Relaxed structures: I4/mmm Th2N2Te(103) on C2 BaTi2O5(10-1)

2 cells of Th2N2Te(103) on 1 of BaTi2O5(10-1), with [010] along [010]; the film is strained by −3.2% and −4.4% in the plane and +3.6% along its normal. The learned potential PET-MAD placed the film on the substrate, for up to three pairs of terminations. DFT then relaxed up to 6 Å on each side of the interface, with the rest of the substrate held and the rest of the film rigid, and the same atoms of each slab alone.

The interface (15 Ba, 28 N, 75 O, 14 Te, 28 Th and 30 Ti atoms), relaxed in r2SCAN+rVV10:
190
Lattice="3.9172 0 0 0 17.3775 0 0 0 57.6" pbc="T T F"
O 0.03 3.427 7.132
O 0.038 12.363 7.096
Ti 1.995 12.001 7.346
O 0.03 0.455 7.627
Ba 0.008 5.756 7.782
O 1.989 10.566 8.178
Ti 0.034 2.125 8.261
O 1.995 13.441 8.537
Ba 1.982 16.753 8.8
O 1.991 2.061 8.869
O 1.995 7.57 9.038
Ti 0.035 13.365 9.061
O 1.985 4.86 9.154
Ba 0.012 9.345 9.988
O 0.053 14.831 10.058
O 0.027 12.117 10.214
O 0.035 2.97 10.287
Ti 2.007 3.447 10.315
Ti 1.905 6.406 10.428
O 0.028 0.16 10.538
O 0.045 6.39 10.496
O 1.99 4.621 11.747
O 1.984 10.168 11.73
O 2.028 15.816 11.711
Ti 0.055 1.494 11.796
O 1.996 1.895 11.827
Ti 3.81 16.001 11.763
O 2 7.479 12.035
Ba 1.963 12.906 12.032
O 0.03 0.107 13.007
Ti 1.99 9.014 13.04
O 0.035 3.047 13.169
Ba 0.01 6.046 13.287
O 0.044 14.735 13.287
O 0.035 9.044 13.404
Ti 1.99 3.078 13.533
O 0.03 11.985 13.567
Ba 1.961 16.57 14.618
O 2.009 4.583 14.655
O 1.997 10.159 14.748
O 1.981 1.869 14.771
Ti 0.046 10.636 14.762
Ti 3.829 13.537 14.808
O 2.018 13.586 14.843
O 1.987 7.394 14.893
O 0.028 11.876 16.133
O 0.059 5.683 16.183
Ti 1.871 5.732 16.218
O 0.022 0.022 16.256
Ti 2.005 8.634 16.264
O 0.038 9.11 16.278
Ba 0.003 2.699 16.408
O 0.051 14.687 16.371
O 1.989 7.284 17.46
Ti 0.032 16.192 17.493
O 1.993 10.225 17.622
O 2.002 4.535 17.739
Ba 1.969 13.223 17.739
O 1.993 16.222 17.857
O 1.989 1.785 18.02
Ti 0.032 10.255 17.986
Ba 0.003 6.37 19.071
O 0.051 11.76 19.108
Ti 2.005 0.435 19.215
O 0.022 9.047 19.224
O 0.038 17.337 19.201
Ti 1.871 3.337 19.261
O 0.059 3.386 19.296
O 0.028 14.571 19.346
O 1.987 1.675 20.586
O 2.018 12.861 20.636
O 1.981 7.199 20.708
Ti 3.829 12.91 20.671
Ti 0.046 15.811 20.717
O 1.997 16.287 20.731
O 2.009 4.486 20.824
Ba 1.961 9.876 20.861
Ti 1.99 5.991 21.946
O 0.03 14.461 21.912
O 0.035 0.025 22.075
Ba 0.01 3.023 22.192
O 0.044 11.712 22.192
O 0.035 6.021 22.31
Ti 1.99 0.055 22.439
O 0.03 8.962 22.472
Ba 1.961 13.547 23.524
O 2.009 1.56 23.561
O 1.997 7.136 23.654
Ti 0.046 7.613 23.668
O 2.019 10.521 23.721
Ti 3.829 10.514 23.714
O 1.981 16.224 23.676
O 1.974 4.35 23.853
Ti 1.875 2.806 25.008
O 0.028 8.875 24.974
O 0.067 2.631 25.115
O 0.059 11.743 25.139
O 0.016 14.393 25.165
Ti 2.008 5.732 25.271
O 0.034 6.126 25.338
Ba 0.013 16.921 25.524
O 1.994 4.281 26.345
Ti 0.026 13.14 26.421
Ba 1.969 10.011 26.456
O 1.984 13.244 26.748
O 1.992 1.618 26.823
O 1.99 6.982 26.782
Ti 0.031 7.025 27.362
O 1.983 16.437 27.645
Ba 0.02 3.427 27.757
O 0.017 11.504 27.758
O 0.025 8.681 27.943
O 0.025 14.478 27.93
Ti 1.984 14.589 28.114
Ti 1.983 0.76 28.439
O 0.033 5.873 28.717
O 0.026 0.865 28.789
Ti 0.017 10.379 29.104
O 1.979 10.083 29.356
O 1.982 13.915 29.735
N 1.983 2.541 29.861
N 0.021 11.37 30.722
Th 0.024 1.922 31.01
Th 1.98 5.242 30.952
Th 0.022 13.727 31.216
Te 1.982 16.668 31.381
Te 0.021 7.892 31.473
N 0.022 4.18 31.608
Th 1.979 10.618 31.649
N 1.98 12.784 32.206
N 1.98 5.553 33.259
N 0.022 14.336 33.524
Th 0.021 4.676 34.078
Te 1.979 1.978 34.209
Th 1.98 7.739 34.301
Th 0.021 16.523 34.284
Th 1.98 13.452 34.383
Te 0.021 10.574 34.477
N 0.021 6.787 35.069
N 1.98 15.645 35.121
N 1.98 8.317 36.594
N 0.021 17.006 36.594
Th 0.023 1.807 37.384
Te 1.983 4.63 37.401
Th 0.021 7.435 37.407
Th 1.981 10.496 37.384
Te 0.025 13.318 37.401
Th 1.98 16.123 37.407
N 1.977 0.928 38.197
N 0.019 9.617 38.197
N 0.021 2.343 39.686
N 1.98 11.032 39.686
Th 1.98 1.46 40.499
Th 0.023 4.522 40.476
Te 1.983 7.344 40.493
Th 0.021 10.149 40.499
Th 1.981 13.21 40.476
Te 0.025 16.033 40.493
N 1.977 3.643 41.289
N 0.019 12.332 41.289
N 0.021 5.058 42.778
N 1.98 13.746 42.778
Te 0.025 1.37 43.586
Th 1.98 4.175 43.591
Th 0.023 7.236 43.568
Te 1.983 10.058 43.586
Th 0.021 12.863 43.591
Th 1.981 15.925 43.568
N 1.977 6.357 44.381
N 0.019 15.046 44.381
N 0.023 7.767 45.841
N 1.981 16.456 45.841
Th 1.98 1.255 46.606
Th 0.022 9.944 46.606
Te 0.031 4.054 46.67
Th 1.977 6.845 46.662
Te 1.989 12.743 46.67
Th 0.018 15.534 46.662
N 0.022 0.383 47.441
N 1.981 9.072 47.441
N 1.982 1.765 48.917
N 0.024 10.454 48.917
Th 0.019 0.846 49.676
Te 0.038 6.762 49.668
Th 1.978 9.534 49.676
Te 1.996 15.451 49.668
Th 1.984 3.89 49.802
Th 0.025 12.579 49.802
N 0.024 3.05 50.54
N 1.982 11.739 50.54

The strained slab of I4/mmm Th2N2Te(103) alone (28 N, 14 Te and 28 Th atoms), relaxed in r2SCAN+rVV10:
70
Lattice="3.9172 0 0 0 17.3775 0 0 0 33.6" pbc="T T F"
N 1.972 2.923 6.759
N 0.013 11.612 6.759
Th 0.013 2.069 7.499
Th 1.972 10.757 7.499
Th 1.972 5.114 7.603
Te 0.013 7.894 7.593
Th 0.014 13.802 7.603
Te 1.972 16.582 7.593
N 0.013 4.181 8.367
N 1.972 12.87 8.367
N 1.971 5.577 9.848
N 0.013 14.266 9.848
Te 1.971 1.907 10.591
Th 1.971 7.799 10.6
Te 0.012 10.596 10.591
Th 0.012 16.488 10.6
Th 0.013 4.695 10.677
Th 1.971 13.384 10.677
N 0.012 6.89 11.434
N 1.971 15.579 11.434
N 1.969 8.315 12.905
N 0.011 17.003 12.905
Th 0.012 1.804 13.695
Te 1.973 4.627 13.713
Th 0.011 7.432 13.719
Th 1.971 10.493 13.695
Te 0.014 13.315 13.713
Th 1.969 16.12 13.719
N 1.967 0.926 14.509
N 0.008 9.614 14.509
N 0.011 2.34 15.998
N 1.969 11.029 15.998
Th 1.969 1.457 16.811
Th 0.012 4.519 16.788
Te 1.973 7.341 16.805
Th 0.011 10.146 16.811
Th 1.971 13.208 16.788
Te 0.014 16.03 16.805
N 1.967 3.64 17.601
N 0.008 12.329 17.601
N 0.011 5.055 19.09
N 1.969 13.743 19.09
Te 0.014 1.367 19.897
Th 1.969 4.172 19.903
Th 0.012 7.233 19.88
Te 1.973 10.056 19.897
Th 0.011 12.86 19.903
Th 1.971 15.922 19.88
N 1.967 6.354 20.693
N 0.008 15.043 20.693
N 0.012 7.764 22.153
N 1.971 16.453 22.153
Th 1.97 1.252 22.918
Th 0.012 9.941 22.918
Te 0.02 4.052 22.982
Th 1.967 6.842 22.974
Te 1.979 12.74 22.982
Th 0.008 15.531 22.974
N 0.012 0.38 23.753
N 1.971 9.069 23.753
N 1.972 1.762 25.229
N 0.013 10.451 25.229
Th 0.009 0.843 25.988
Te 0.027 6.759 25.98
Th 1.968 9.531 25.988
Te 1.986 15.448 25.98
Th 1.973 3.887 26.114
Th 0.015 12.576 26.114
N 0.013 3.048 26.852
N 1.972 11.736 26.852

The interface (15 Ba, 28 N, 75 O, 14 Te, 28 Th and 30 Ti atoms), relaxed in r2SCAN+rVV10:
190
Lattice="3.9172 0 0 0 17.3775 0 0 0 57.6" pbc="T T F"
O 0.073 0.146 6.744
O 2.093 15.557 7.563
O 1.999 10.411 7.665
Ti 3.818 15.978 7.92
Ti 0.028 1.39 7.991
O 1.991 1.862 8.022
O 1.991 7.493 8.217
Ba 1.997 12.821 8.227
Ti 1.998 9.161 8.829
O 3.871 0.004 9.192
O 0.033 3.143 9.17
O 0.096 14.669 9.3
Ba 0.021 6.356 9.387
O 0.037 9.169 9.459
Ti 1.982 3.021 9.669
O 0.049 11.978 9.683
O 2.007 4.58 10.705
O 1.998 10.141 10.827
Ti 0.074 10.519 10.804
Ba 1.938 16.492 10.835
O 1.97 1.849 10.916
O 2.047 13.602 10.946
Ti 3.847 13.428 10.995
O 1.989 7.333 11.099
O 0.035 11.919 12.222
O 0.065 5.65 12.31
Ti 1.854 5.734 12.297
O 0.014 0.026 12.401
Ti 2.014 8.616 12.383
O 0.042 9.119 12.391
O 0.069 14.714 12.477
Ba 3.914 2.747 12.58
O 1.989 7.284 13.588
Ti 0.032 16.192 13.621
O 1.993 10.225 13.75
O 2.002 4.535 13.868
Ba 1.969 13.223 13.868
O 1.993 16.222 13.986
O 1.989 1.785 14.148
Ti 0.032 10.255 14.114
Ba 0.003 6.37 15.2
O 0.051 11.76 15.237
Ti 2.005 0.435 15.343
O 0.038 17.337 15.33
Ti 1.871 3.337 15.389
O 0.059 3.386 15.424
O 0.022 9.047 15.352
O 0.028 14.571 15.475
O 1.987 1.675 16.714
O 1.981 7.199 16.837
O 2.018 12.861 16.765
Ti 3.829 12.91 16.799
Ti 0.046 15.811 16.846
O 1.997 16.287 16.859
O 2.009 4.486 16.952
Ba 1.961 9.876 16.989
O 0.03 14.461 18.041
Ti 1.99 5.991 18.074
O 0.035 0.025 18.203
Ba 0.01 3.023 18.321
O 0.044 11.712 18.321
O 0.035 6.021 18.439
Ti 1.99 0.055 18.567
O 0.03 8.962 18.601
O 2.009 1.56 19.69
Ba 1.961 13.547 19.652
O 1.997 7.136 19.782
Ti 0.046 7.613 19.796
Ti 3.829 10.514 19.842
O 1.981 16.224 19.805
O 1.987 4.371 19.927
O 2.018 10.563 19.877
O 0.059 2.66 21.218
O 0.028 8.853 21.167
Ti 1.871 2.709 21.252
Ti 2.005 5.611 21.298
O 0.038 6.087 21.312
O 0.022 14.377 21.29
O 0.051 11.664 21.405
Ba 0.003 17.053 21.442
O 1.989 4.261 22.494
Ti 0.032 13.168 22.527
O 1.993 7.202 22.656
O 2.002 1.512 22.774
Ba 1.969 10.2 22.774
O 1.993 13.199 22.891
Ti 0.032 7.232 23.02
O 1.989 16.139 23.054
Ba 0.003 3.34 24.001
O 0.05 8.788 24.083
Ti 1.858 0.305 24.317
O 0.062 0.382 24.325
O 0.024 6.114 24.338
O 0.04 14.312 24.268
Ti 2.006 14.806 24.265
O 0.023 11.551 24.408
O 1.972 4.173 25.557
O 2.019 9.819 25.645
Ti 3.835 9.965 25.584
O 1.989 16.081 25.555
Ti 0.054 12.891 25.824
O 2.004 1.378 25.94
O 2.001 13.312 25.88
Ba 1.968 6.835 26.157
Ti 1.977 3.014 26.821
O 0.029 11.45 26.909
O 0.021 2.936 27.217
Ba 0.025 17.083 27.236
O 0.027 8.779 27.288
O 0.044 14.157 27.331
Ti 2.007 14.172 27.91
O 0.015 6.195 28.056
O 1.976 4.208 28.336
Ba 1.97 10.571 28.291
O 2.001 15.816 28.441
Ti 0.019 4.412 28.524
Ti 0.013 7.955 29.001
O 1.973 7.947 29.228
O 2.03 12.98 29.267
O 0.011 3.768 30.127
N 0.01 9.54 30.258
N 1.962 1.141 30.726
Th 3.911 12.413 31.345
Th 1.965 3.37 31.523
Th 1.968 9.02 31.512
Th 0.003 0.36 31.585
Te 0.009 6.404 31.75
Te 1.954 15.009 31.843
N 1.96 11.276 31.966
N 0.005 2.393 32.475
N 3.916 12.659 33.621
N 1.963 3.966 33.84
Te 0 9.058 34.54
Th 1.957 11.802 34.463
Th 1.961 6.144 34.618
Th 3.917 14.884 34.623
Te 1.961 0.267 34.708
Th 0.004 3.056 34.671
N 0.003 5.277 35.447
N 1.958 13.896 35.404
N 1.96 6.692 36.912
N 0.001 15.381 36.912
Th 0.003 0.182 37.702
Te 1.963 3.004 37.719
Th 0.001 5.809 37.725
Th 1.961 8.871 37.702
Te 0.005 11.693 37.719
Th 1.96 14.498 37.725
N 3.916 7.992 38.515
N 1.958 16.681 38.515
N 0.001 0.718 40.004
N 1.96 9.406 40.004
Th 0.003 2.896 40.794
Te 1.963 5.719 40.811
Th 0.001 8.524 40.817
Th 1.961 11.585 40.794
Te 0.005 14.407 40.811
Th 1.96 17.212 40.817
N 1.958 2.018 41.607
N 3.916 10.706 41.607
N 0.001 3.432 43.096
N 1.96 12.121 43.096
Th 1.96 2.549 43.909
Th 0.003 5.611 43.886
Te 1.963 8.433 43.904
Th 0.001 11.238 43.909
Th 1.961 14.3 43.886
Te 0.005 17.122 43.904
N 1.958 4.732 44.699
N 3.916 13.421 44.699
N 0.003 6.142 46.159
N 1.961 14.83 46.159
Th 0.002 8.318 46.924
Th 1.961 17.007 46.924
Te 0.011 2.429 46.988
Th 1.957 5.22 46.98
Te 1.969 11.118 46.988
Th 3.916 13.908 46.98
N 1.961 7.447 47.759
N 0.003 16.135 47.759
N 1.962 0.14 49.235
N 0.004 8.829 49.235
Te 0.018 5.137 49.986
Th 1.958 7.909 49.994
Te 1.976 13.825 49.986
Th 3.917 16.598 49.994
Th 1.964 2.264 50.12
Th 0.005 10.953 50.12
N 0.004 1.425 50.858
N 1.962 10.114 50.858

The interface (15 Ba, 28 N, 75 O, 14 Te, 28 Th and 30 Ti atoms), relaxed in r2SCAN+rVV10:
190
Lattice="3.9172 0 0 0 17.3775 0 0 0 57.6" pbc="T T F"
O 0.098 6.058 6.8
O 0.053 0.104 7.073
Ti 1.947 6.056 7.24
O 2.076 15.549 7.933
O 1.993 10.419 8.098
Ti 3.826 16.033 8.216
Ti 0.029 1.427 8.334
O 1.986 1.82 8.316
O 1.99 4.814 8.445
O 1.995 7.51 8.374
Ba 1.979 12.902 8.638
Ti 1.995 9.185 9.234
O 3.883 0.011 9.511
O 0.028 3.038 9.536
O 0.077 14.66 9.709
O 0.035 9.151 9.79
Ti 1.986 3.111 9.903
Ba 0.007 6.177 9.921
O 0.035 11.989 10.04
O 1.995 10.161 11.142
Ba 1.947 16.588 11.147
O 1.975 1.896 11.161
O 2.011 4.546 11.185
Ti 0.054 10.58 11.203
Ti 3.84 13.51 11.312
O 2.032 13.584 11.312
O 1.985 7.373 11.42
O 0.028 11.876 12.601
O 0.022 0.022 12.723
O 0.059 5.683 12.651
Ti 1.871 5.732 12.686
Ti 2.005 8.634 12.732
O 0.038 9.11 12.745
O 0.051 14.687 12.838
Ba 0.003 2.699 12.876
O 1.989 7.284 13.927
Ti 0.032 16.192 13.961
O 1.993 10.225 14.089
O 2.002 4.535 14.207
Ba 1.969 13.223 14.207
O 1.993 16.222 14.325
O 1.989 1.785 14.487
Ti 0.032 10.255 14.454
Ba 0.003 6.37 15.539
O 0.051 11.76 15.576
Ti 2.005 0.435 15.683
Ti 1.871 3.337 15.729
O 0.022 9.047 15.691
O 0.038 17.337 15.669
O 0.059 3.386 15.763
O 0.028 14.571 15.814
O 1.987 1.675 17.053
O 2.018 12.861 17.104
Ti 3.829 12.91 17.139
O 1.981 7.199 17.176
Ti 0.046 15.811 17.185
O 1.997 16.287 17.198
O 2.009 4.486 17.291
Ba 1.961 9.876 17.328
Ti 1.99 5.991 18.413
O 0.03 14.461 18.38
O 0.035 0.025 18.542
Ba 0.01 3.023 18.66
O 0.044 11.712 18.66
O 0.035 6.021 18.778
Ti 1.99 0.055 18.907
O 0.03 8.962 18.94
O 2.009 1.56 20.029
Ba 1.961 13.547 19.992
O 1.997 7.136 20.122
Ti 0.046 7.613 20.135
O 1.981 16.224 20.144
Ti 3.829 10.514 20.181
O 2.018 10.563 20.216
O 1.987 4.371 20.267
O 0.028 8.853 21.506
O 0.059 2.66 21.557
Ti 1.871 2.709 21.591
Ti 2.005 5.611 21.638
O 0.022 14.377 21.629
O 0.038 6.087 21.651
O 0.051 11.664 21.744
Ba 0.003 17.053 21.781
O 1.989 4.261 22.833
Ti 0.032 13.168 22.866
O 1.993 7.202 22.995
O 2.002 1.512 23.113
Ba 1.969 10.2 23.113
O 1.993 13.199 23.231
Ti 0.032 7.232 23.359
O 1.989 16.139 23.393
O 0.001 8.805 24.282
Ba 0.074 3.383 24.407
O 3.908 11.64 24.644
O 0.007 14.342 24.599
Ti 1.976 14.768 24.595
Ti 1.898 0.29 24.652
O 0.11 0.41 24.709
O 0.046 6.109 24.703
O 1.925 9.833 25.816
Ti 3.794 9.836 25.874
O 1.985 16.073 25.906
Ti 3.871 12.765 26.101
O 2.17 4.163 26.191
O 1.909 13.277 26.196
O 2.156 1.369 26.349
Ba 1.971 6.84 26.452
O 3.872 8.627 27.233
O 3.788 11.331 27.194
Ti 2.241 2.896 27.354
Ba 0.027 16.911 27.526
O 3.842 14.175 27.595
O 0.314 2.876 27.773
Ti 1.848 13.975 28.195
Ba 1.82 10.121 28.468
O 0.464 6.108 28.738
Ti 0.41 4.409 29.105
O 1.389 12.537 29.108
O 1.886 15.602 29.052
O 2.359 3.852 29.172
N 2.918 13.442 30.938
N 0.506 4.51 30.959
Te 0.646 1.038 31.492
Th 0.598 6.851 31.547
Th 0.939 12.604 31.481
Th 2.788 15.611 31.461
Th 2.473 3.68 31.74
Te 2.776 9.622 31.661
N 2.552 5.933 32.317
N 0.873 14.752 32.342
N 0.654 7.378 33.8
N 2.765 16.114 33.844
Th 2.727 0.867 34.635
Te 0.666 3.717 34.624
Th 0.699 9.62 34.629
Th 0.805 15.188 34.595
Th 2.61 6.524 34.655
Te 2.716 12.38 34.651
N 2.658 8.688 35.433
N 0.764 0.011 35.457
N 2.69 1.431 36.925
N 0.732 10.12 36.925
Th 0.731 0.549 37.738
Th 2.692 3.61 37.715
Te 0.735 6.432 37.733
Th 2.69 9.237 37.738
Th 0.733 12.299 37.715
Te 2.693 15.121 37.733
N 0.729 2.731 38.528
N 2.688 11.42 38.528
N 2.69 4.146 40.017
N 0.732 12.835 40.017
Te 2.693 0.458 40.825
Th 0.731 3.263 40.831
Th 2.692 6.324 40.807
Te 0.735 9.147 40.825
Th 2.69 11.952 40.831
Th 0.733 15.013 40.807
N 0.729 5.446 41.621
N 2.688 14.134 41.621
N 2.69 6.86 43.109
N 0.732 15.549 43.109
Th 0.733 0.35 43.899
Te 2.693 3.172 43.917
Th 0.731 5.978 43.923
Th 2.692 9.039 43.899
Te 0.735 11.861 43.917
Th 2.69 14.666 43.923
N 0.729 8.16 44.713
N 2.688 16.849 44.713
N 0.733 0.881 46.173
N 2.692 9.57 46.173
Th 0.732 3.058 46.937
Th 2.691 11.746 46.937
Te 2.7 5.857 47.001
Th 0.729 8.648 46.993
Te 0.741 14.546 47.001
Th 2.687 17.336 46.993
N 2.691 2.186 47.773
N 0.733 10.875 47.773
N 0.734 3.568 49.248
N 2.693 12.257 49.248
Th 2.688 2.648 50.007
Te 2.707 8.565 49.999
Th 0.73 11.337 50.007
Te 0.748 17.253 49.999
Th 0.735 5.693 50.133
Th 2.694 14.381 50.133
N 2.693 4.853 50.871
N 0.734 13.542 50.871
